Relaxed structures from a DFT study of O at the Σ13 (431)[-111] symmetric tilt grain boundary in bcc Mo

They can include metastable forms and reference structures, such as a clean host or a free molecule. Learned potentials proposed many of the starting structures, and made any amorphous part.

A slab (Mo159O), relaxed in r2SCAN with the first 24 atoms held:
160
Lattice="10.9146 0 0 -4.5478 9.2756 0 0 0 36.94" pbc="T T F"
Mo -0.585 2.224 16.757
Mo 2.144 2.224 16.757
Mo 4.873 2.224 16.757
Mo 7.601 2.224 16.757
Mo -4.319 8.871 17.565
Mo -1.59 8.871 17.565
Mo 1.139 8.871 17.565
Mo 3.868 8.871 17.565
Mo -0.819 6.332 17.856
Mo 1.911 6.332 17.856
Mo 4.639 6.332 17.856
Mo 7.368 6.332 17.856
Mo 1.452 1.682 19.084
Mo 4.18 1.682 19.084
Mo 6.909 1.682 19.084
Mo 9.638 1.682 19.084
Mo -2.052 4.222 19.363
Mo 0.677 4.222 19.363
Mo 3.405 4.222 19.363
Mo 6.134 4.222 19.363
Mo -2.862 6.845 20.187
Mo -0.134 6.845 20.187
Mo 2.595 6.845 20.187
Mo 5.324 6.845 20.187
Mo -3.422 7.448 6.494
Mo -0.693 7.448 6.494
Mo 2.036 7.448 6.494
Mo 4.764 7.448 6.494
Mo 0.18 5.029 7.017
Mo 2.909 5.029 7.017
Mo 5.637 5.029 7.017
Mo 8.366 5.029 7.017
Mo 1.142 2.527 7.617
Mo 3.87 2.527 7.617
Mo 6.599 2.527 7.617
Mo 9.328 2.527 7.617
Mo 2.034 0.052 8.109
Mo 4.762 0.052 8.109
Mo 7.491 0.052 8.109
Mo 10.22 0.052 8.109
Mo -1.567 6.813 8.769
Mo 1.162 6.813 8.769
Mo 3.89 6.813 8.769
Mo 6.619 6.813 8.769
Mo -0.68 4.311 9.371
Mo 2.049 4.311 9.372
Mo 4.778 4.311 9.372
Mo 7.506 4.311 9.371
Mo 0.264 1.812 9.998
Mo 2.992 1.812 9.998
Mo 5.721 1.812 9.998
Mo 8.45 1.812 9.998
Mo -3.395 8.61 10.601
Mo -0.666 8.61 10.601
Mo 2.063 8.61 10.602
Mo 4.791 8.61 10.602
Mo -2.492 6.097 11.256
Mo 0.237 6.097 11.256
Mo 2.965 6.097 11.256
Mo 5.694 6.097 11.256
Mo -1.597 3.587 11.849
Mo 1.131 3.587 11.849
Mo 3.86 3.587 11.849
Mo 6.589 3.587 11.849
Mo 2.063 1.083 12.498
Mo 4.792 1.083 12.498
Mo 7.521 1.083 12.498
Mo 10.249 1.083 12.498
Mo -1.613 7.886 13.09
Mo 1.116 7.886 13.09
Mo 3.844 7.886 13.09
Mo 6.573 7.886 13.09
Mo -0.674 5.38 13.7
Mo 2.055 5.379 13.701
Mo 4.783 5.38 13.7
Mo 7.512 5.38 13.701
Mo 0.237 2.874 14.312
Mo 2.966 2.874 14.311
Mo 5.694 2.874 14.311
Mo 8.423 2.874 14.311
Mo 1.164 0.369 15.007
Mo 3.893 0.369 15.007
Mo 6.621 0.369 15.008
Mo 9.35 0.369 15.008
Mo -2.529 7.183 15.521
Mo 0.2 7.183 15.521
Mo 2.928 7.183 15.521
Mo 5.657 7.183 15.522
Mo -1.609 4.632 16.149
Mo 1.12 4.632 16.149
Mo 3.849 4.632 16.149
Mo 6.577 4.631 16.148
Mo -3.888 9.256 20.792
Mo -1.164 9.258 20.799
Mo 1.567 9.255 20.794
Mo 4.297 9.258 20.799
Mo -0.26 2.534 21.413
Mo 2.465 2.532 21.417
Mo 5.194 2.533 21.416
Mo 7.924 2.532 21.416
Mo -1.114 4.991 21.933
Mo 1.614 4.992 21.932
Mo 4.341 4.992 21.931
Mo 7.071 4.992 21.934
Mo -2.044 7.5 22.63
Mo 0.689 7.497 22.629
Mo 3.413 7.495 22.628
Mo 6.144 7.494 22.622
Mo 1.583 0.731 23.248
Mo 4.32 0.729 23.243
Mo 7.046 0.73 23.238
Mo 9.777 0.723 23.234
Mo 3.382 3.234 23.848
Mo 6.11 3.232 23.845
Mo 8.846 3.226 23.847
Mo 0.657 3.233 23.858
Mo -0.219 5.705 24.44
Mo 2.51 5.706 24.446
Mo 5.235 5.711 24.443
Mo 7.966 5.705 24.442
Mo -3.873 8.218 25.097
Mo -1.145 8.208 25.08
Mo 1.578 8.208 25.091
Mo 4.317 8.224 25.081
Mo 2.508 1.445 25.686
Mo 5.228 1.445 25.689
Mo 7.963 1.445 25.677
Mo -0.219 1.462 25.716
Mo -1.128 3.957 26.337
Mo 1.612 3.95 26.346
Mo 4.333 3.954 26.322
Mo 7.065 3.964 26.32
Mo -2.018 6.446 26.945
Mo 0.699 6.437 26.939
Mo 3.429 6.428 26.949
Mo 6.153 6.428 26.942
Mo -2.971 8.931 27.545
Mo -0.245 8.943 27.581
Mo 2.496 8.933 27.558
Mo 5.226 8.94 27.574
Mo 0.711 2.155 28.201
Mo 3.4 2.164 28.192
Mo 6.15 2.168 28.162
Mo 8.87 2.162 28.183
Mo -0.224 4.609 28.767
Mo 2.519 4.696 28.788
Mo 5.218 4.703 28.824
Mo 7.927 4.682 28.818
Mo 1.576 7.144 29.306
Mo 7.035 7.149 29.315
Mo -1.172 7.183 29.305
Mo 4.314 7.173 29.341
Mo 5.226 0.346 29.949
Mo 7.87 0.376 29.922
Mo 10.663 0.388 29.885
Mo 2.428 0.317 29.99
Mo -1.177 2.817 30.388
Mo 4.34 2.768 30.449
Mo 6.981 2.817 30.42
O 3.727 1.043 31.304

A slab (Mo160O), relaxed in r2SCAN with the first 24 atoms held:
161
Lattice="10.9146 0 0 -4.5478 9.2756 0 0 0 36.94" pbc="T T F"
Mo -0.585 2.224 16.757
Mo 2.144 2.224 16.757
Mo 4.873 2.224 16.757
Mo 7.601 2.224 16.757
Mo -4.319 8.871 17.565
Mo -1.59 8.871 17.565
Mo 1.139 8.871 17.565
Mo 3.868 8.871 17.565
Mo -0.819 6.332 17.856
Mo 1.911 6.332 17.856
Mo 4.639 6.332 17.856
Mo 7.368 6.332 17.856
Mo 1.452 1.682 19.084
Mo 4.18 1.682 19.084
Mo 6.909 1.682 19.084
Mo 9.638 1.682 19.084
Mo -2.052 4.222 19.363
Mo 0.677 4.222 19.363
Mo 3.405 4.222 19.363
Mo 6.134 4.222 19.363
Mo -2.862 6.845 20.187
Mo -0.134 6.845 20.187
Mo 2.595 6.845 20.187
Mo 5.324 6.845 20.187
Mo -3.419 7.451 6.494
Mo -0.691 7.451 6.494
Mo 2.038 7.451 6.494
Mo 4.767 7.451 6.494
Mo 0.182 5.032 7.016
Mo 2.911 5.032 7.016
Mo 5.639 5.032 7.016
Mo 8.368 5.032 7.016
Mo 1.143 2.53 7.617
Mo 3.872 2.53 7.617
Mo 6.6 2.53 7.617
Mo 9.329 2.53 7.617
Mo 2.035 0.055 8.109
Mo 4.764 0.055 8.109
Mo 7.493 0.055 8.109
Mo 10.221 0.055 8.109
Mo -1.566 6.816 8.769
Mo 1.163 6.816 8.769
Mo 3.892 6.816 8.769
Mo 6.621 6.816 8.769
Mo -0.678 4.314 9.371
Mo 2.051 4.314 9.371
Mo 4.779 4.314 9.371
Mo 7.508 4.314 9.371
Mo 0.265 1.815 9.998
Mo 2.994 1.815 9.998
Mo 5.722 1.815 9.998
Mo 8.451 1.815 9.998
Mo -3.393 8.612 10.601
Mo -0.665 8.612 10.601
Mo 2.064 8.612 10.601
Mo 4.793 8.612 10.601
Mo -2.491 6.099 11.256
Mo 0.238 6.099 11.256
Mo 2.966 6.099 11.256
Mo 5.695 6.099 11.256
Mo -1.596 3.589 11.849
Mo 1.132 3.589 11.848
Mo 3.861 3.589 11.849
Mo 6.59 3.589 11.848
Mo 2.064 1.085 12.498
Mo 4.793 1.085 12.498
Mo 7.521 1.085 12.498
Mo 10.25 1.085 12.498
Mo -1.613 7.888 13.09
Mo 1.116 7.888 13.09
Mo 3.845 7.888 13.09
Mo 6.573 7.888 13.09
Mo -0.674 5.381 13.7
Mo 2.055 5.381 13.7
Mo 4.784 5.381 13.7
Mo 7.512 5.381 13.7
Mo 0.237 2.875 14.311
Mo 2.966 2.875 14.311
Mo 5.695 2.875 14.311
Mo 8.423 2.875 14.311
Mo 1.164 0.37 15.007
Mo 3.893 0.37 15.007
Mo 6.621 0.37 15.007
Mo 9.35 0.37 15.007
Mo -2.529 7.183 15.521
Mo 0.2 7.183 15.521
Mo 2.929 7.183 15.521
Mo 5.657 7.183 15.521
Mo -1.608 4.632 16.148
Mo 1.12 4.632 16.149
Mo 3.849 4.632 16.148
Mo 6.578 4.632 16.149
Mo -3.89 9.257 20.792
Mo -1.16 9.258 20.793
Mo 1.57 9.255 20.793
Mo 4.296 9.257 20.793
Mo -0.263 2.536 21.413
Mo 2.467 2.536 21.416
Mo 5.196 2.535 21.414
Mo 7.923 2.535 21.415
Mo -1.115 4.996 21.931
Mo 1.612 4.995 21.935
Mo 4.341 4.996 21.932
Mo 7.07 4.994 21.933
Mo -2.043 7.5 22.627
Mo 0.686 7.5 22.63
Mo 3.415 7.498 22.632
Mo 6.142 7.498 22.63
Mo 1.59 0.735 23.237
Mo 4.32 0.732 23.237
Mo 7.05 0.73 23.238
Mo 9.779 0.732 23.237
Mo 3.385 3.24 23.849
Mo 6.108 3.24 23.848
Mo 8.842 3.237 23.845
Mo 0.656 3.245 23.85
Mo -0.219 5.712 24.445
Mo 2.51 5.711 24.444
Mo 5.236 5.712 24.449
Mo 7.967 5.712 24.444
Mo -3.874 8.215 25.084
Mo -1.148 8.217 25.085
Mo 1.583 8.21 25.096
Mo 4.31 8.214 25.091
Mo -0.228 1.452 25.683
Mo 2.499 1.455 25.676
Mo 5.234 1.452 25.679
Mo 7.962 1.454 25.673
Mo -1.124 3.965 26.338
Mo 1.609 3.962 26.346
Mo 4.316 3.962 26.344
Mo 7.062 3.962 26.329
Mo -2.015 6.446 26.942
Mo 0.714 6.435 26.953
Mo 3.445 6.438 26.96
Mo 6.164 6.445 26.951
Mo -0.245 8.956 27.542
Mo -2.957 8.941 27.558
Mo 2.509 8.936 27.572
Mo 5.244 8.942 27.55
Mo 0.712 2.169 28.169
Mo 3.432 2.167 28.165
Mo 6.162 2.16 28.152
Mo 8.889 2.16 28.164
Mo 5.286 4.63 28.808
Mo -0.243 4.674 28.82
Mo 7.952 4.673 28.825
Mo 2.487 4.676 28.947
Mo -1.136 7.161 29.317
Mo 1.511 7.238 29.349
Mo 7.029 7.151 29.326
Mo 4.332 7.095 29.394
Mo 10.633 0.347 29.905
Mo 2.447 0.371 29.92
Mo 5.195 0.407 29.922
Mo 7.909 0.419 29.9
Mo 1.589 2.749 30.45
Mo -1.167 2.787 30.431
Mo 4.352 2.778 30.445
O 2.849 6.142 30.361
Mo 7.049 2.812 30.473

A slab (Mo159O), relaxed in r2SCAN with the first 24 atoms held:
160
Lattice="10.9146 0 0 -4.5478 9.2756 0 0 0 36.94" pbc="T T F"
Mo -0.585 2.224 16.757
Mo 2.144 2.224 16.757
Mo 4.873 2.224 16.757
Mo 7.601 2.224 16.757
Mo -4.319 8.871 17.565
Mo -1.59 8.871 17.565
Mo 1.139 8.871 17.565
Mo 3.868 8.871 17.565
Mo -0.819 6.332 17.856
Mo 1.911 6.332 17.856
Mo 4.639 6.332 17.856
Mo 7.368 6.332 17.856
Mo 1.452 1.682 19.084
Mo 4.18 1.682 19.084
Mo 6.909 1.682 19.084
Mo 9.638 1.682 19.084
Mo -2.052 4.222 19.363
Mo 0.677 4.222 19.363
Mo 3.405 4.222 19.363
Mo 6.134 4.222 19.363
Mo -2.862 6.845 20.187
Mo -0.134 6.845 20.187
Mo 2.595 6.845 20.187
Mo 5.324 6.845 20.187
Mo -3.422 7.448 6.494
Mo -0.693 7.448 6.494
Mo 2.036 7.448 6.494
Mo 4.764 7.448 6.494
Mo 0.18 5.029 7.017
Mo 2.909 5.029 7.017
Mo 5.637 5.029 7.017
Mo 8.366 5.029 7.017
Mo 1.142 2.527 7.618
Mo 3.87 2.527 7.618
Mo 6.599 2.527 7.618
Mo 9.328 2.527 7.618
Mo 2.034 0.052 8.109
Mo 4.762 0.052 8.109
Mo 7.491 0.052 8.109
Mo 10.22 0.052 8.109
Mo -1.567 6.814 8.769
Mo 1.162 6.813 8.769
Mo 3.89 6.813 8.769
Mo 6.619 6.813 8.769
Mo -0.68 4.311 9.372
Mo 2.049 4.311 9.372
Mo 4.778 4.311 9.372
Mo 7.506 4.311 9.372
Mo 0.264 1.812 9.998
Mo 2.992 1.812 9.998
Mo 5.721 1.812 9.998
Mo 8.45 1.812 9.998
Mo -3.395 8.61 10.602
Mo -0.666 8.61 10.602
Mo 2.063 8.61 10.602
Mo 4.791 8.61 10.602
Mo -2.492 6.097 11.256
Mo 0.237 6.097 11.256
Mo 2.965 6.097 11.256
Mo 5.694 6.097 11.256
Mo -1.597 3.587 11.849
Mo 1.131 3.587 11.849
Mo 3.86 3.587 11.849
Mo 6.589 3.587 11.849
Mo 2.063 1.083 12.498
Mo 4.792 1.083 12.498
Mo 7.521 1.083 12.498
Mo 10.249 1.083 12.498
Mo -1.613 7.886 13.09
Mo 1.116 7.886 13.09
Mo 3.844 7.886 13.09
Mo 6.573 7.886 13.09
Mo -0.674 5.38 13.701
Mo 2.055 5.38 13.701
Mo 4.783 5.38 13.701
Mo 7.512 5.38 13.701
Mo 0.237 2.874 14.312
Mo 2.966 2.874 14.312
Mo 5.694 2.874 14.311
Mo 8.423 2.874 14.312
Mo 1.164 0.369 15.007
Mo 3.893 0.369 15.008
Mo 6.621 0.369 15.007
Mo 9.35 0.369 15.008
Mo -2.529 7.183 15.521
Mo 0.2 7.182 15.521
Mo 2.928 7.183 15.522
Mo 5.657 7.183 15.521
Mo -1.609 4.632 16.149
Mo 1.12 4.632 16.149
Mo 3.849 4.631 16.149
Mo 6.577 4.632 16.148
Mo -3.887 9.255 20.793
Mo -1.163 9.257 20.798
Mo 1.567 9.255 20.793
Mo 4.3 9.257 20.8
Mo -0.261 2.535 21.413
Mo 2.466 2.531 21.416
Mo 5.194 2.531 21.417
Mo 7.923 2.532 21.416
Mo -1.116 4.992 21.933
Mo 1.613 4.992 21.929
Mo 4.343 4.991 21.933
Mo 7.07 4.99 21.932
Mo -2.043 7.496 22.628
Mo 0.684 7.498 22.631
Mo 3.41 7.49 22.626
Mo 6.145 7.493 22.628
Mo 1.583 0.728 23.243
Mo 4.321 0.725 23.241
Mo 7.046 0.727 23.239
Mo 9.773 0.72 23.233
Mo 3.382 3.232 23.848
Mo 6.109 3.228 23.848
Mo 8.843 3.225 23.849
Mo 0.658 3.231 23.853
Mo -0.223 5.705 24.441
Mo 2.508 5.706 24.445
Mo 5.236 5.702 24.444
Mo 7.964 5.703 24.445
Mo -3.867 8.207 25.085
Mo -1.155 8.212 25.094
Mo 1.576 8.208 25.096
Mo 4.314 8.217 25.082
Mo 2.518 1.44 25.684
Mo 5.23 1.446 25.694
Mo 7.959 1.447 25.683
Mo -0.218 1.45 25.699
Mo 4.337 3.945 26.334
Mo -1.138 3.961 26.327
Mo 1.605 3.958 26.333
Mo 7.07 3.95 26.334
Mo 0.69 6.447 26.94
Mo 3.423 6.405 26.948
Mo 6.165 6.424 26.949
Mo -2.012 6.446 26.954
Mo 5.198 8.898 27.517
Mo -2.975 8.941 27.593
Mo 2.491 8.928 27.565
Mo -0.253 8.951 27.591
Mo 0.695 2.163 28.087
Mo 8.908 2.133 28.193
Mo 3.396 2.182 28.218
Mo 6.169 2.152 28.162
Mo -0.237 4.619 28.778
Mo 5.222 4.642 28.847
Mo 7.965 4.638 28.831
Mo 2.468 4.686 28.765
Mo 4.298 7.13 29.321
Mo 7.035 7.125 29.302
Mo -1.155 7.201 29.327
Mo 1.573 7.152 29.308
Mo 10.575 0.248 29.905
Mo 5.176 0.407 29.928
Mo 7.9 0.37 29.916
Mo 2.335 0.501 29.949
Mo -0.84 2.687 30.398
Mo 7.065 2.803 30.436
Mo 4.458 2.8 30.468
O 0.808 1.391 31.075

A slab (Mo160O), relaxed in r2SCAN with the first 24 atoms held:
161
Lattice="10.9146 0 0 -4.5478 9.2756 0 0 0 36.94" pbc="T T F"
Mo -0.585 2.224 16.757
Mo 2.144 2.224 16.757
Mo 4.873 2.224 16.757
Mo 7.601 2.224 16.757
Mo -4.319 8.871 17.565
Mo -1.59 8.871 17.565
Mo 1.139 8.871 17.565
Mo 3.868 8.871 17.565
Mo -0.819 6.332 17.856
Mo 1.911 6.332 17.856
Mo 4.639 6.332 17.856
Mo 7.368 6.332 17.856
Mo 1.452 1.682 19.084
Mo 4.18 1.682 19.084
Mo 6.909 1.682 19.084
Mo 9.638 1.682 19.084
Mo -2.052 4.222 19.363
Mo 0.677 4.222 19.363
Mo 3.405 4.222 19.363
Mo 6.134 4.222 19.363
Mo -2.862 6.845 20.187
Mo -0.134 6.845 20.187
Mo 2.595 6.845 20.187
Mo 5.324 6.845 20.187
O 0.67 7.801 5.094
Mo -0.713 7.482 6.372
Mo 2.066 7.453 6.388
Mo 4.759 7.444 6.49
Mo -3.385 7.458 6.471
Mo 2.929 5.021 7.027
Mo 5.633 5.023 7.015
Mo 8.37 5.07 7.025
Mo 0.179 5.034 7.057
Mo 1.144 2.513 7.623
Mo 3.863 2.515 7.628
Mo 6.591 2.516 7.621
Mo 9.313 2.524 7.621
Mo 2.037 0.02 8.111
Mo 4.734 0.028 8.142
Mo 7.481 0.038 8.097
Mo 10.202 0.045 8.109
Mo -1.618 6.802 8.809
Mo 1.13 6.811 8.751
Mo 3.883 6.809 8.769
Mo 6.604 6.811 8.768
Mo -0.681 4.31 9.362
Mo 2.049 4.313 9.375
Mo 4.773 4.306 9.377
Mo 7.494 4.305 9.371
Mo 0.264 1.813 9.994
Mo 2.986 1.811 10
Mo 5.72 1.813 10.002
Mo 8.45 1.817 9.996
Mo -3.408 8.614 10.606
Mo -0.672 8.609 10.599
Mo 2.059 8.603 10.597
Mo 4.784 8.609 10.599
Mo -2.489 6.097 11.246
Mo 0.239 6.096 11.254
Mo 2.961 6.096 11.252
Mo 5.692 6.097 11.254
Mo 1.126 3.585 11.848
Mo 6.589 3.585 11.849
Mo -1.598 3.586 11.851
Mo 3.857 3.586 11.851
Mo 2.058 1.08 12.498
Mo 4.788 1.081 12.495
Mo 7.516 1.079 12.497
Mo 10.242 1.08 12.498
Mo -1.616 7.883 13.09
Mo 1.112 7.886 13.088
Mo 3.84 7.883 13.088
Mo 6.57 7.882 13.089
Mo -0.679 5.379 13.701
Mo 2.051 5.378 13.699
Mo 4.779 5.377 13.701
Mo 7.506 5.375 13.709
Mo 0.236 2.872 14.314
Mo 2.963 2.872 14.312
Mo 5.691 2.87 14.314
Mo 8.421 2.872 14.312
Mo 1.162 0.368 15.008
Mo 3.891 0.368 15.008
Mo 6.62 0.369 15.004
Mo 9.349 0.368 15.006
Mo -2.53 7.183 15.521
Mo 0.198 7.182 15.521
Mo 2.926 7.182 15.521
Mo 5.654 7.182 15.522
Mo 1.119 4.632 16.148
Mo 3.847 4.632 16.147
Mo 6.578 4.633 16.145
Mo -1.607 4.63 16.15
Mo -3.888 9.255 20.793
Mo -1.16 9.255 20.792
Mo 1.569 9.255 20.792
Mo 4.297 9.256 20.792
Mo -0.261 2.533 21.416
Mo 2.467 2.533 21.416
Mo 5.196 2.533 21.415
Mo 7.925 2.533 21.416
Mo -1.114 4.992 21.931
Mo 1.614 4.992 21.931
Mo 4.343 4.992 21.93
Mo 7.071 4.992 21.931
Mo -2.043 7.497 22.63
Mo 0.686 7.497 22.63
Mo 3.415 7.497 22.63
Mo 6.143 7.497 22.629
Mo 1.593 0.728 23.238
Mo 4.322 0.728 23.238
Mo 7.051 0.728 23.238
Mo 9.779 0.728 23.238
Mo 0.655 3.234 23.849
Mo 3.384 3.234 23.849
Mo 6.112 3.234 23.849
Mo 8.841 3.234 23.849
Mo -0.216 5.707 24.441
Mo 2.513 5.707 24.441
Mo 5.242 5.707 24.441
Mo 7.97 5.707 24.441
Mo -3.877 8.211 25.091
Mo -1.148 8.211 25.091
Mo 1.581 8.211 25.091
Mo 4.309 8.211 25.091
Mo -0.223 1.446 25.683
Mo 2.505 1.446 25.683
Mo 5.234 1.446 25.683
Mo 7.963 1.446 25.683
Mo -1.126 3.958 26.337
Mo 1.603 3.958 26.337
Mo 4.332 3.958 26.337
Mo 7.06 3.958 26.337
Mo -2.015 6.436 26.941
Mo 0.713 6.436 26.941
Mo 3.442 6.436 26.941
Mo 6.171 6.436 26.941
Mo -2.959 8.935 27.568
Mo -0.23 8.935 27.568
Mo 2.499 8.936 27.568
Mo 5.227 8.936 27.568
Mo 0.702 2.162 28.17
Mo 3.431 2.162 28.17
Mo 6.159 2.162 28.17
Mo 8.888 2.162 28.17
Mo -0.245 4.676 28.83
Mo 2.483 4.676 28.83
Mo 5.212 4.676 28.83
Mo 7.941 4.676 28.83
Mo -1.137 7.151 29.322
Mo 1.591 7.151 29.322
Mo 4.32 7.151 29.322
Mo 7.049 7.151 29.322
Mo 2.449 0.378 29.922
Mo 5.177 0.377 29.922
Mo 7.906 0.377 29.922
Mo 10.635 0.377 29.922
Mo -1.152 2.797 30.445
Mo 1.576 2.797 30.445
Mo 4.305 2.797 30.445
Mo 7.034 2.797 30.445

A slab (Mo160O), relaxed in r2SCAN with the first 24 atoms held:
161
Lattice="10.9146 0 0 -4.5478 9.2756 0 0 0 36.94" pbc="T T F"
Mo -0.585 2.224 16.757
Mo 2.144 2.224 16.757
Mo 4.873 2.224 16.757
Mo 7.601 2.224 16.757
Mo -4.319 8.871 17.565
Mo -1.59 8.871 17.565
Mo 1.139 8.871 17.565
Mo 3.868 8.871 17.565
Mo -0.819 6.332 17.856
Mo 1.911 6.332 17.856
Mo 4.639 6.332 17.856
Mo 7.368 6.332 17.856
Mo 1.452 1.682 19.084
Mo 4.18 1.682 19.084
Mo 6.909 1.682 19.084
Mo 9.638 1.682 19.084
Mo -2.052 4.222 19.363
Mo 0.677 4.222 19.363
Mo 3.405 4.222 19.363
Mo 6.134 4.222 19.363
Mo -2.862 6.845 20.187
Mo -0.134 6.845 20.187
Mo 2.595 6.845 20.187
Mo 5.324 6.845 20.187
O 1.53 3.857 6.042
Mo -3.434 7.44 6.501
Mo 4.748 7.431 6.502
Mo -0.713 7.472 6.484
Mo 2.067 7.458 6.508
Mo 2.91 5 6.933
Mo 5.612 5.026 7.013
Mo 8.378 5.025 7.019
Mo 0.114 5.072 6.959
Mo 1.141 2.515 7.541
Mo 3.951 2.456 7.647
Mo 6.595 2.522 7.608
Mo 9.322 2.527 7.64
Mo 4.771 0.032 8.118
Mo 7.498 0.042 8.111
Mo 2.032 0.068 8.11
Mo 10.237 0.064 8.12
Mo -1.568 6.818 8.779
Mo 1.17 6.799 8.756
Mo 3.901 6.819 8.79
Mo 6.622 6.816 8.77
Mo -0.673 4.307 9.36
Mo 2.054 4.308 9.358
Mo 4.774 4.316 9.362
Mo 7.502 4.314 9.374
Mo 0.265 1.804 10.012
Mo 2.982 1.806 9.989
Mo 5.722 1.809 10.007
Mo 8.45 1.816 9.997
Mo -3.398 8.609 10.609
Mo -0.669 8.603 10.608
Mo 2.06 8.612 10.607
Mo 4.786 8.604 10.599
Mo -2.495 6.095 11.257
Mo 0.238 6.091 11.252
Mo 2.965 6.097 11.256
Mo 5.695 6.095 11.262
Mo 1.132 3.587 11.847
Mo 3.855 3.587 11.844
Mo 6.585 3.588 11.848
Mo -1.601 3.589 11.85
Mo 2.065 1.082 12.502
Mo 4.788 1.083 12.497
Mo 7.522 1.08 12.502
Mo 10.25 1.093 12.497
Mo -1.613 7.885 13.089
Mo 1.115 7.884 13.09
Mo 3.844 7.886 13.091
Mo 6.57 7.888 13.089
Mo -0.673 5.379 13.698
Mo 2.054 5.378 13.7
Mo 4.781 5.378 13.7
Mo 7.511 5.38 13.701
Mo 0.235 2.873 14.31
Mo 2.965 2.875 14.309
Mo 5.693 2.873 14.31
Mo 8.421 2.876 14.312
Mo 1.164 0.37 15.006
Mo 3.894 0.367 15.01
Mo 6.62 0.369 15.006
Mo 9.349 0.368 15.012
Mo -2.529 7.182 15.521
Mo 0.199 7.181 15.521
Mo 2.927 7.182 15.522
Mo 5.657 7.183 15.522
Mo -1.609 4.631 16.148
Mo 1.119 4.632 16.148
Mo 3.848 4.631 16.148
Mo 6.576 4.632 16.149
Mo -3.889 9.255 20.793
Mo -1.16 9.256 20.793
Mo 1.568 9.255 20.793
Mo 4.297 9.256 20.793
Mo -0.262 2.533 21.416
Mo 2.467 2.533 21.416
Mo 5.196 2.533 21.416
Mo 7.924 2.533 21.416
Mo -1.115 4.992 21.931
Mo 1.614 4.992 21.931
Mo 4.342 4.992 21.931
Mo 7.071 4.992 21.931
Mo -2.043 7.498 22.63
Mo 0.686 7.498 22.63
Mo 3.415 7.498 22.63
Mo 6.143 7.498 22.63
Mo 1.593 0.729 23.238
Mo 4.321 0.729 23.238
Mo 7.05 0.729 23.239
Mo 9.779 0.729 23.238
Mo 0.655 3.235 23.849
Mo 3.383 3.235 23.849
Mo 6.112 3.235 23.849
Mo 8.841 3.235 23.849
Mo -0.216 5.707 24.441
Mo 2.512 5.707 24.441
Mo 5.241 5.707 24.441
Mo 7.97 5.707 24.441
Mo -3.877 8.212 25.091
Mo -1.149 8.212 25.091
Mo 1.58 8.212 25.091
Mo 4.309 8.212 25.091
Mo -0.224 1.446 25.683
Mo 2.505 1.446 25.683
Mo 5.233 1.446 25.683
Mo 7.962 1.446 25.683
Mo -1.127 3.959 26.337
Mo 1.602 3.958 26.337
Mo 4.331 3.959 26.337
Mo 7.059 3.958 26.337
Mo -2.016 6.437 26.942
Mo 0.713 6.437 26.942
Mo 3.441 6.437 26.942
Mo 6.17 6.437 26.941
Mo -2.959 8.936 27.568
Mo -0.231 8.936 27.568
Mo 2.498 8.936 27.568
Mo 5.227 8.936 27.568
Mo 0.701 2.163 28.17
Mo 3.43 2.163 28.17
Mo 6.158 2.163 28.17
Mo 8.887 2.163 28.17
Mo -0.246 4.677 28.83
Mo 2.483 4.677 28.83
Mo 5.212 4.677 28.83
Mo 7.94 4.677 28.83
Mo -1.138 7.152 29.322
Mo 1.591 7.152 29.322
Mo 4.319 7.152 29.322
Mo 7.048 7.152 29.322
Mo 2.448 0.378 29.922
Mo 5.177 0.378 29.923
Mo 7.906 0.378 29.922
Mo 10.634 0.378 29.923
Mo -1.153 2.797 30.445
Mo 1.576 2.797 30.445
Mo 4.304 2.797 30.445
Mo 7.033 2.797 30.445
